Relaxed surfaces of TlCrGeS3Se (P21/m)

Miller indices refer to the conventional cell with roughly a = 8.7 Å, b = 3.6 Å, c = 11.2 Å, beta = 110.7°. A slab's termination, or an adsorbate's site, needn't be the most stable one. Unless it was free, the lattice is the bulk crystal's, which may come from another functional.

A (001) slab (2 Cr, 2 Ge, 6 S, 2 Se and 2 Tl atoms, net moment 6 μB), relaxed in r2SCAN:
14
Lattice="3.5991 0 0 0 8.6467 0 0 0 22.8132" pbc="T T F"
Tl 0.9 7.713 7.276
S 0.9 2.751 7.647
Ge 2.699 3.504 8.834
Se 2.699 5.849 8.817
S 0.9 8.458 10.074
S 2.699 2.855 10.945
Cr 2.699 7.185 11.05
Cr 0.9 1.462 11.763
S 0.9 5.792 11.868
S 2.699 0.188 12.739
Se 0.9 2.798 13.996
Ge 0.9 5.143 13.98
S 2.699 5.896 15.166
Tl 2.699 0.934 15.537
